Relaxed structures: P-3m1 BaMg2As2(10-11) on R-3m Ba3P2O8(01-15)

3 cells of BaMg2As2(10-11) on 2 of Ba3P2O8(01-15), with [01-1-1] along [12-3-1]; the film is strained by +1.9% and +0.5% in the plane and −0.3% along its normal. The learned potential PET-MAD placed the film on the substrate, for up to three pairs of terminations. DFT then relaxed up to 6 Å on each side of the interface, with the rest of the substrate held and the rest of the film rigid, and the same atoms of each slab alone.

The interface (42 As, 57 Ba, 42 Mg, 96 O and 24 P atoms), relaxed in r2SCAN+rVV10:
261
Lattice="2.7875 10.644 0 -11.1501 0 0 0 0 56" pbc="T T F"
O -5.155 1.7 7.11
O 0.42 1.7 7.11
O -4.32 5.199 7.204
O 1.255 5.199 7.204
O -6.9 5.094 7.341
O -1.325 5.094 7.341
O -8.286 9.874 7.73
O -2.711 9.874 7.73
Ba -8.541 3.121 8.037
Ba -2.966 3.121 8.037
P -5.577 5.345 8.061
P -0.002 5.345 8.061
P -5.444 0.714 8.221
P 0.131 0.714 8.221
Ba -8.348 7.083 8.281
Ba -2.773 7.083 8.281
Ba -5.511 9.55 8.255
Ba 0.065 9.55 8.255
O -5.599 6.863 8.528
O -0.024 6.863 8.528
O -6.793 1.027 8.952
O -1.218 1.027 8.952
O -9.846 0.859 9.261
O -4.271 0.859 9.261
O -5.46 4.442 9.313
O 0.115 4.442 9.313
O -8.347 5.55 10.348
O -2.772 5.55 10.348
O -4.041 8.732 10.347
O 1.534 8.732 10.347
O -7.084 8.718 10.371
O -1.509 8.718 10.371
O -8.363 3.064 10.825
O -2.788 3.064 10.825
Ba -5.591 2.567 11.12
Ba -0.016 2.567 11.12
P -8.354 8.924 11.231
P -2.779 8.924 11.231
Ba -5.571 6.67 11.319
Ba 0.005 6.67 11.319
Ba -8.37 0.219 11.538
Ba -2.795 0.219 11.538
P -8.362 4.487 11.453
P -2.787 4.487 11.453
O -8.371 10.374 11.783
O -2.796 10.374 11.783
O -9.622 4.659 12.342
O -7.103 4.659 12.342
O -4.047 4.659 12.342
O -1.528 4.659 12.342
O -8.363 7.915 12.387
O -2.788 7.915 12.387
O -9.622 1.723 13.511
O -7.103 1.723 13.511
O -4.047 1.723 13.511
O -1.528 1.723 13.511
O -5.575 9.111 13.465
O 0 9.111 13.465
O -5.575 6.659 14.074
O 0 6.659 14.074
P -8.363 1.925 14.388
P -2.788 1.925 14.388
Ba -8.363 6.189 14.381
Ba -2.787 6.189 14.381
Ba -8.363 10.338 14.506
Ba -2.787 10.338 14.506
Ba -5.575 3.843 14.632
Ba 0 3.843 14.632
P -5.575 8.106 14.625
P 0 8.106 14.625
O -8.363 3.372 14.939
O -2.787 3.372 14.939
O -8.363 0.921 15.547
O -2.787 0.921 15.547
O -6.835 8.309 15.502
O -4.315 8.309 15.502
O -1.26 8.309 15.502
O 1.26 8.309 15.502
O -5.575 2.117 16.625
O 0 2.117 16.625
O -6.835 5.373 16.671
O -4.315 5.373 16.671
O -1.26 5.373 16.671
O 1.26 5.373 16.671
O -8.363 10.309 17.234
O -2.787 10.309 17.234
P -5.575 5.575 17.548
P 0 5.575 17.548
Ba -5.575 9.839 17.541
Ba 0 9.839 17.541
Ba -8.363 3.344 17.667
Ba -2.788 3.344 17.667
P -5.575 1.112 17.785
P 0 1.112 17.785
Ba -8.363 7.493 17.792
Ba -2.787 7.493 17.792
O -5.575 7.022 18.099
O 0 7.022 18.099
O -9.89 1.315 18.662
O -6.835 1.315 18.662
O -4.315 1.315 18.662
O -1.26 1.315 18.662
O -5.575 4.571 18.708
O 0 4.571 18.708
O -8.363 5.767 19.786
O -2.787 5.767 19.786
O -7.103 9.023 19.831
O -4.047 9.023 19.831
O -1.528 9.023 19.831
O 1.528 9.023 19.831
O -8.359 3.318 20.398
O -2.8 3.321 20.397
Ba -5.556 2.864 20.658
Ba 0.008 2.868 20.658
P -8.361 9.207 20.715
P -2.788 9.217 20.714
Ba -2.779 0.476 20.944
Ba -5.541 7.013 20.863
Ba -0.009 6.996 20.877
Ba -8.379 0.508 20.96
P -8.343 4.768 20.953
P -2.774 4.771 20.962
O -5.573 0.03 21.264
O -0.003 0.006 21.296
O -7.067 4.976 21.81
O -1.496 4.96 21.808
O -9.593 4.962 21.855
O -4.03 4.971 21.854
O -8.356 8.185 21.86
O -2.797 8.227 21.886
O -1.45 2.122 22.832
O -7.02 2.17 22.87
O -0.003 9.242 22.872
O -5.577 9.367 22.886
O -3.987 2.009 23.05
O -9.551 2.009 23.122
O -0.147 6.803 23.683
O -5.571 6.942 23.655
P -2.659 2.306 23.793
P -8.214 2.282 23.867
Ba -8.255 6.495 23.893
Ba -2.85 10.593 23.898
Ba 2.674 10.56 24.002
Ba -5.456 4.121 24.08
Ba 0.054 4.076 24.078
Ba -2.801 6.596 24.111
P 0.004 8.316 24.109
P -5.547 8.445 24.121
O -2.685 3.74 24.342
O -8.255 3.716 24.475
O 1.363 8.374 24.806
O -2.428 1.254 24.892
O -6.853 8.665 24.931
O -4.263 8.654 24.916
O -7.952 1.27 24.974
O -1.204 8.648 25.012
Mg -2.132 1.506 26.824
Mg -7.4 8.719 26.874
As -4.574 2.471 27.34
Ba -7.958 2.662 27.297
As -7.284 6.089 27.36
As -0.074 3.114 27.538
Ba -2.24 9.732 27.523
Ba 0.569 6.602 27.606
As 1.295 9.739 27.575
Mg -4.998 4.97 27.67
As -2.914 6.503 27.782
As -5.583 10.192 28.013
Mg -2.352 4.004 28.579
Mg -10.784 0.547 28.705
Mg -5.248 7.721 28.723
Mg -4.843 2.235 30.027
Mg -7.605 5.814 30.055
Mg 0.829 9.451 30.125
As -7.223 3.272 30.812
As 1.133 6.827 30.826
As -1.643 10.33 30.823
Ba 0.573 3.529 31.015
Ba -7.804 0.004 31.109
Ba -2.26 7.044 31.06
As -2.862 3.736 31.215
As -0.046 0.274 31.349
As -5.661 7.287 31.297
Mg -2.496 1.2 32.051
Mg -5.283 4.748 32.051
Mg -8.071 8.296 32.051
Mg -7.582 2.986 33.513
Mg 0.781 6.534 33.513
Mg -2.007 10.082 33.513
As -7.221 0.422 34.301
As -10.008 3.97 34.301
As -1.646 7.518 34.301
Ba -10.617 0.674 34.504
Ba -2.254 4.222 34.504
Ba -5.042 7.77 34.504
As -2.863 0.926 34.709
As -5.651 4.474 34.709
As -8.438 8.022 34.709
Mg -5.286 1.907 35.501
Mg -8.073 5.455 35.501
Mg 0.289 9.003 35.501
Mg -7.585 0.146 36.963
Mg 0.778 3.694 36.963
Mg -2.01 7.242 36.963
As -10.011 1.129 37.751
As -1.649 4.677 37.751
As -4.436 8.225 37.751
Ba -2.257 1.381 37.954
Ba -5.045 4.929 37.954
Ba -7.832 8.477 37.954
As -5.654 1.633 38.16
As -8.441 5.181 38.16
As -0.079 8.729 38.16
Mg -8.076 2.615 38.952
Mg 0.286 6.163 38.952
Mg -2.501 9.711 38.952
Mg -10.375 0.853 40.413
Mg -2.013 4.401 40.413
Mg -4.8 7.949 40.413
As -1.652 1.836 41.202
As -4.439 5.384 41.202
As -7.227 8.932 41.202
Ba -5.048 2.088 41.404
Ba -7.835 5.636 41.404
Ba 0.527 9.184 41.404
As -8.444 2.34 41.61
As -0.082 5.888 41.61
As -2.869 9.436 41.61
Mg 0.283 3.322 42.402
Mg -2.504 6.87 42.402
Mg -5.292 10.418 42.402
Mg -2.015 1.56 43.864
Mg -4.803 5.108 43.864
Mg -7.59 8.656 43.864
As -4.437 2.542 44.608
As -7.224 6.09 44.608
As 1.138 9.639 44.608
Ba -7.84 2.786 44.839
Ba 0.522 6.334 44.839
Ba -2.265 9.882 44.839
As -0.085 3.04 45.104
As -2.872 6.588 45.104
As -5.66 10.136 45.104
Mg -10.881 0.467 45.86
Mg -2.518 4.014 45.86
Mg -5.305 7.562 45.86
Mg -4.874 2.208 47.217
Mg -7.661 5.756 47.217
Mg 0.701 9.305 47.217
As -7.245 3.23 48.067
As 1.117 6.778 48.067
As -1.67 10.326 48.067
Ba 0.553 3.518 48.379
Ba -2.234 7.066 48.379
Ba -5.022 10.614 48.379
As -0.095 0.2 48.518
As -2.882 3.748 48.518
As -5.67 7.296 48.518
Mg -2.498 1.19 48.882
Mg -5.286 4.737 48.882
Mg -8.073 8.286 48.882

The strained slab of P-3m1 BaMg2As2(10-11) alone (42 As, 21 Ba and 42 Mg atoms), relaxed in r2SCAN+rVV10:
105
Lattice="2.7875 10.644 0 -11.1501 0 0 0 0 35.84" pbc="T T F"
Mg -2 1.603 7.01
Mg -4.787 5.152 7.01
Mg -7.575 8.7 7.01
As -4.408 2.592 7.356
As -7.196 6.14 7.356
As 1.167 9.688 7.356
Ba -7.826 2.834 7.513
Ba 0.537 6.381 7.513
Ba -2.252 9.929 7.512
As -0.035 3.117 7.797
As -2.822 6.665 7.797
As -5.61 10.213 7.797
Mg -10.776 0.582 8.646
Mg -2.414 4.13 8.647
Mg -5.201 7.678 8.647
Mg -4.774 2.324 10.02
Mg -7.561 5.872 10.02
Mg 0.801 9.42 10.019
As -7.211 3.294 10.777
As 1.151 6.842 10.776
As -1.636 10.39 10.776
Ba -7.811 0.005 11.033
Ba 0.552 3.553 11.033
Ba -2.235 7.102 11.033
As -0.066 0.25 11.264
As -2.853 3.797 11.264
As -5.641 7.346 11.264
Mg -2.486 1.231 12.015
Mg -5.274 4.779 12.015
Mg -8.061 8.327 12.015
Mg -7.573 3.017 13.477
Mg 0.79 6.565 13.477
Mg -1.998 10.113 13.477
As -7.212 0.452 14.265
As -9.999 4 14.265
As -1.637 7.548 14.265
Ba -10.608 0.704 14.468
Ba -2.245 4.252 14.468
Ba -5.033 7.8 14.468
As -2.854 0.957 14.674
As -5.642 4.505 14.674
As -8.429 8.053 14.674
Mg -5.277 1.938 15.466
Mg -8.064 5.486 15.466
Mg 0.298 9.034 15.466
Mg -7.576 0.176 16.927
Mg 0.787 3.724 16.927
Mg -2.001 7.272 16.927
As -10.002 1.16 17.716
As -1.64 4.708 17.716
As -4.427 8.256 17.716
Ba -2.248 1.412 17.919
Ba -5.036 4.96 17.919
Ba -7.823 8.508 17.919
As -5.645 1.664 18.124
As -8.432 5.212 18.124
As -0.07 8.76 18.124
Mg -8.067 2.645 18.916
Mg 0.295 6.193 18.916
Mg -2.492 9.741 18.916
Mg -10.366 0.884 20.378
Mg -2.003 4.432 20.378
Mg -4.791 7.98 20.378
As -1.643 1.867 21.166
As -4.43 5.415 21.166
As -7.218 8.963 21.166
Ba -5.039 2.119 21.369
Ba -7.826 5.667 21.369
Ba 0.536 9.215 21.369
As -8.435 2.371 21.575
As -0.073 5.919 21.575
As -2.86 9.467 21.575
Mg 0.292 3.353 22.367
Mg -2.495 6.901 22.367
Mg -5.283 10.449 22.367
Mg -2.006 1.591 23.828
Mg -4.794 5.139 23.828
Mg -7.581 8.687 23.828
As -4.428 2.573 24.572
As -7.215 6.121 24.572
As 1.147 9.669 24.572
Ba -7.831 2.816 24.804
Ba 0.531 6.364 24.804
Ba -2.256 9.912 24.804
As -0.076 3.071 25.068
As -2.863 6.619 25.068
As -5.651 10.167 25.068
Mg -10.871 0.497 25.824
Mg -2.509 4.045 25.824
Mg -5.296 7.593 25.824
Mg -4.865 2.239 27.182
Mg -7.652 5.787 27.182
Mg 0.71 9.335 27.182
As -7.236 3.261 28.032
As 1.126 6.809 28.032
As -1.661 10.357 28.032
Ba -7.8 0.001 28.343
Ba 0.562 3.549 28.343
Ba -2.225 7.097 28.343
As -0.086 0.231 28.482
As -2.873 3.779 28.482
As -5.661 7.327 28.482
Mg -2.489 1.22 28.847
Mg -5.277 4.768 28.847
Mg -8.064 8.316 28.847
